Relaxed surfaces of Ti9O2N4 (C2/m)

Miller indices refer to the conventional cell with roughly a = 5.2 Å, b = 8.9 Å, c = 7.3 Å, beta = 90.0°. A slab's termination, or an adsorbate's site, needn't be the most stable one. Unless it was free, the lattice is the bulk crystal's, which may come from another functional.

A (10-1) slab (20 N, 10 O and 45 Ti atoms), relaxed in r2SCAN:
75
Lattice="9.117 0 0 0 8.9896 0 0 0 23.0089" pbc="T T F"
O 1.517 1.484 7.196
O 7.6 1.484 7.196
N 1.51 4.488 7.193
N 7.607 4.488 7.193
N 1.517 7.492 7.237
N 7.6 7.492 7.237
Ti 0 5.982 7.425
Ti 2.834 5.98 7.442
Ti 6.283 5.98 7.442
Ti 2.861 3.009 7.495
Ti 6.256 3.009 7.495
Ti 0 3.071 7.468
Ti 0 8.907 7.525
Ti 2.899 8.975 7.479
Ti 6.218 8.975 7.479
Ti 1.561 1.496 9.425
Ti 7.556 1.496 9.425
Ti 1.536 4.495 9.399
Ti 7.581 4.495 9.399
N 3.05 5.975 9.432
N 6.067 5.975 9.432
Ti 1.609 7.474 9.435
Ti 7.508 7.474 9.435
Ti 4.559 1.417 9.543
O 3.09 2.997 9.485
O 6.027 2.997 9.485
Ti 4.559 4.565 9.543
Ti 4.559 7.484 9.518
N 3.05 8.988 9.454
N 6.067 8.988 9.454
N 1.458 1.498 11.504
N 7.659 1.498 11.504
Ti 0 2.951 11.509
Ti 2.924 2.974 11.54
Ti 6.193 2.974 11.54
O 1.46 4.486 11.504
O 7.657 4.486 11.504
Ti 0 6.02 11.5
Ti 2.924 5.997 11.469
Ti 6.193 5.997 11.469
N 1.458 7.474 11.505
N 7.659 7.474 11.505
Ti 0 8.981 11.504
Ti 2.864 8.981 11.504
Ti 6.253 8.981 11.504
Ti 4.559 1.487 13.491
Ti 4.559 4.406 13.466
O 3.09 5.975 13.524
O 6.027 5.975 13.524
Ti 4.559 7.555 13.466
Ti 1.609 1.498 13.574
Ti 7.508 1.498 13.574
N 3.05 2.996 13.577
N 6.067 2.996 13.577
Ti 1.536 4.477 13.61
Ti 7.581 4.477 13.61
Ti 1.561 7.476 13.584
Ti 7.556 7.476 13.584
N 3.05 8.973 13.555
N 6.067 8.973 13.555
Ti 0 0.064 15.484
Ti 0 5.9 15.541
Ti 2.861 5.962 15.513
Ti 6.256 5.962 15.513
Ti 2.899 8.986 15.53
Ti 6.218 8.986 15.53
Ti 0 2.989 15.584
Ti 2.834 2.992 15.567
Ti 6.283 2.992 15.567
N 1.517 1.48 15.771
N 7.6 1.48 15.771
N 1.51 4.484 15.816
N 7.607 4.484 15.816
O 1.517 7.487 15.813
O 7.6 7.487 15.813

A (10-1) slab with F added as an adsorbate (1 F, 20 N, 10 O and 45 Ti atoms), relaxed in r2SCAN with the first 45 atoms held:
76
Lattice="0 8.9896 0 -9.117 0 0 0 0 23.0089" pbc="T T F"
O -7.6 1.484 5.946
O -1.517 1.484 5.946
N -7.607 4.488 5.943
N -1.51 4.488 5.943
N -7.6 7.492 5.987
N -1.517 7.492 5.987
Ti -6.256 3.009 6.245
Ti -2.861 3.009 6.245
Ti 0 3.071 6.218
Ti -6.283 5.98 6.192
Ti -2.834 5.98 6.192
Ti 0 5.982 6.175
Ti -6.218 8.975 6.229
Ti -2.899 8.975 6.229
Ti 0 8.907 6.275
Ti -7.581 4.495 8.149
Ti -1.536 4.495 8.149
Ti -7.556 1.496 8.175
Ti -1.561 1.496 8.175
O -6.027 2.997 8.235
O -3.09 2.997 8.235
N -6.067 5.975 8.182
N -3.05 5.975 8.182
Ti -7.508 7.474 8.185
Ti -1.609 7.474 8.185
N -6.067 8.988 8.204
N -3.05 8.988 8.204
Ti -4.559 1.417 8.293
Ti -4.559 4.565 8.293
Ti -4.559 7.484 8.268
Ti -6.193 5.997 10.219
Ti -2.924 5.997 10.219
N -7.659 1.498 10.254
N -1.458 1.498 10.254
Ti -6.193 2.974 10.29
Ti -2.924 2.974 10.29
Ti 0 2.951 10.259
O -7.657 4.486 10.254
O -1.46 4.486 10.254
Ti 0 6.02 10.25
N -7.659 7.474 10.255
N -1.458 7.474 10.255
Ti -6.253 8.981 10.254
Ti -2.864 8.981 10.254
Ti 0 8.981 10.254
Ti -4.559 4.404 12.213
Ti -7.496 1.489 12.334
Ti -4.559 1.481 12.294
Ti -1.621 1.489 12.334
N -6.066 2.994 12.32
N -3.051 2.994 12.32
O -6.017 5.983 12.269
O -3.1 5.983 12.269
Ti -7.548 7.483 12.333
Ti -1.569 7.483 12.333
Ti -4.559 7.571 12.267
N -6.075 8.975 12.33
N -3.042 8.975 12.33
Ti -7.583 4.483 12.355
Ti -1.534 4.483 12.355
Ti 0 0.072 14.212
Ti -6.298 5.967 14.242
Ti -2.819 5.967 14.242
Ti -6.301 2.999 14.298
Ti -2.816 2.999 14.298
Ti 0 2.998 14.328
Ti 0 5.909 14.284
Ti -6.047 0.025 14.362
Ti -3.07 0.025 14.362
N -7.586 1.471 14.495
N -1.531 1.471 14.495
O -7.585 7.503 14.533
O -1.532 7.503 14.533
N -7.624 4.485 14.574
N -1.493 4.485 14.574
F -4.559 8.943 15.729

A (10-1) slab with F added as an adsorbate (1 F, 20 N, 10 O and 45 Ti atoms), relaxed in r2SCAN with the first 45 atoms held:
76
Lattice="0 8.9896 0 -9.117 0 0 0 0 23.0089" pbc="T T F"
O -7.6 1.484 5.946
O -1.517 1.484 5.946
N -7.607 4.488 5.943
N -1.51 4.488 5.943
N -7.6 7.492 5.987
N -1.517 7.492 5.987
Ti -6.256 3.009 6.245
Ti -2.861 3.009 6.245
Ti 0 3.071 6.218
Ti -6.283 5.98 6.192
Ti -2.834 5.98 6.192
Ti 0 5.982 6.175
Ti -6.218 8.975 6.229
Ti -2.899 8.975 6.229
Ti 0 8.907 6.275
Ti -7.581 4.495 8.149
Ti -1.536 4.495 8.149
Ti -7.556 1.496 8.175
Ti -1.561 1.496 8.175
O -6.027 2.997 8.235
O -3.09 2.997 8.235
N -6.067 5.975 8.182
N -3.05 5.975 8.182
Ti -7.508 7.474 8.185
Ti -1.609 7.474 8.185
N -6.067 8.988 8.204
N -3.05 8.988 8.204
Ti -4.559 1.417 8.293
Ti -4.559 4.565 8.293
Ti -4.559 7.484 8.268
Ti -6.193 5.997 10.219
Ti -2.924 5.997 10.219
N -7.659 1.498 10.254
N -1.458 1.498 10.254
Ti -6.193 2.974 10.29
Ti -2.924 2.974 10.29
Ti 0 2.951 10.259
O -7.657 4.486 10.254
O -1.46 4.486 10.254
Ti 0 6.02 10.25
N -7.659 7.474 10.255
N -1.458 7.474 10.255
Ti -6.253 8.981 10.254
Ti -2.864 8.981 10.254
Ti 0 8.981 10.254
Ti -7.506 1.499 12.32
Ti -4.561 1.487 12.264
Ti -1.617 1.491 12.32
N -6.066 3.003 12.319
N -3.062 2.993 12.327
Ti -4.551 4.426 12.306
O -6.029 5.974 12.252
O -3.075 5.973 12.326
Ti -7.554 7.477 12.331
Ti -4.555 7.541 12.299
Ti -1.581 7.469 12.324
N -6.062 8.973 12.294
N -3.062 8.967 12.306
Ti -7.582 4.479 12.356
Ti -1.564 4.48 12.357
Ti -0.004 0.058 14.204
Ti -6.341 5.971 14.23
Ti -6.249 0.003 14.267
Ti -6.314 3.001 14.306
Ti -2.831 2.979 14.306
Ti -0.012 2.981 14.301
Ti -0.076 5.893 14.257
Ti -2.869 8.973 14.272
N -7.624 1.486 14.512
N -1.517 1.471 14.522
N -1.543 4.482 14.502
Ti -3.031 5.939 14.494
O -1.526 7.458 14.492
N -7.663 4.481 14.555
O -7.649 7.508 14.559
F -3.52 6.127 16.225
